Relaxed surfaces of MgB2N2 (R-3m)

Miller indices refer to the conventional cell with roughly a = 2.7 Å, c = 16.9 Å. A slab's termination, or an adsorbate's site, needn't be the most stable one. Unless it was free, the lattice is the bulk crystal's, which may come from another functional.

A (10-14) slab (12 B, 6 Mg and 12 N atoms), relaxed in r2SCAN:
30
Lattice="2.6567 0 0 0 6.6518 0 0 0 25.3207" pbc="T T F"
N 1.328 5.638 7.133
B 0 6.426 7.164
Mg 0 3.88 7.329
N 1.328 2.292 7.815
B 0 1.377 7.866
B 1.328 3.002 9.324
Mg 1.328 5.633 9.376
N 0 3.917 9.542
N 0 0.723 9.599
B 1.328 1.536 10.134
B 0 4.096 11.225
N 1.328 4.985 11.581
Mg 0 6.639 11.603
N 1.328 1.653 11.722
B 0 2.567 12.082
B 1.328 5.146 13.238
N 0 6.06 13.598
Mg 1.328 1.074 13.718
N 0 2.728 13.74
B 1.328 3.617 14.095
B 0 6.177 15.187
N 1.328 0.338 15.722
N 1.328 3.796 15.779
Mg 0 2.079 15.945
B 0 4.711 15.996
N 0 5.421 17.506
B 1.328 6.336 17.455
Mg 1.328 3.833 17.992
B 1.328 1.287 18.157
N 0 2.074 18.188

A (10-17) slab (28 B, 14 Mg and 28 N atoms), relaxed in r2SCAN:
70
Lattice="5.3135 0 0 -1.3284 7.9785 0 0 0 26.2342" pbc="T T F"
Mg 3.838 7.206 6.441
Mg 1.332 1.41 7.307
B 1.334 5.384 7.821
B 4.007 3.636 7.852
B 1.327 3.693 7.917
B 4.001 5.308 7.937
N -0.009 6.107 7.941
N 2.683 6.081 7.888
N 0.015 2.912 8.038
N 2.666 2.906 8.007
Mg 4.005 1.257 8.561
B 0.005 7.28 8.902
B 2.658 6.916 9.228
N 1.308 7.833 9.329
N -1.295 7.819 9.357
Mg 0.03 3.019 10.29
Mg 2.639 3.08 10.27
N 1.297 4.77 10.265
N 4.01 4.778 10.255
B 2.653 5.697 10.447
B -0.003 5.422 10.607
B 0.032 0.563 10.807
B 2.632 0.572 10.796
N 3.984 1.515 10.892
N 1.335 1.501 10.993
N -0.001 6.326 11.813
N 2.658 6.302 11.901
B 1.347 7.277 12.011
B 3.968 7.282 12.018
Mg 1.355 4.54 12.302
Mg 3.96 4.546 12.317
B 1.329 2.046 12.528
B 3.987 2.062 12.494
N -0.006 3.011 12.679
N 2.664 3.002 12.681
N 1.321 7.835 13.553
N 3.991 7.826 13.555
B 1.326 0.797 13.741
B 3.984 0.813 13.707
Mg 0.025 6.291 13.917
Mg 2.63 6.298 13.932
B 0.017 3.555 14.216
B 2.639 3.561 14.224
N 1.327 4.535 14.333
N 3.987 4.511 14.422
N 3.978 1.358 15.242
N 1.329 1.344 15.342
B -0.032 2.296 15.428
B 2.681 2.287 15.438
B 3.988 5.415 15.627
B 1.332 5.14 15.787
Mg 3.955 7.818 15.944
N -0.025 6.059 15.979
N 2.688 6.067 15.969
Mg 1.346 7.757 15.964
N -0.033 3.018 16.877
N 2.677 3.004 16.905
B 1.327 3.921 17.006
B 3.98 3.557 17.332
Mg 1.309 1.601 17.673
N 1.319 7.932 18.228
N 3.971 7.925 18.196
N 3.995 4.73 18.294
N 1.303 4.756 18.347
B -0.016 5.529 18.297
B 2.658 7.144 18.317
B 2.651 5.453 18.414
B -0.022 7.201 18.382
Mg 3.982 1.448 18.927
Mg 0.148 3.631 19.793
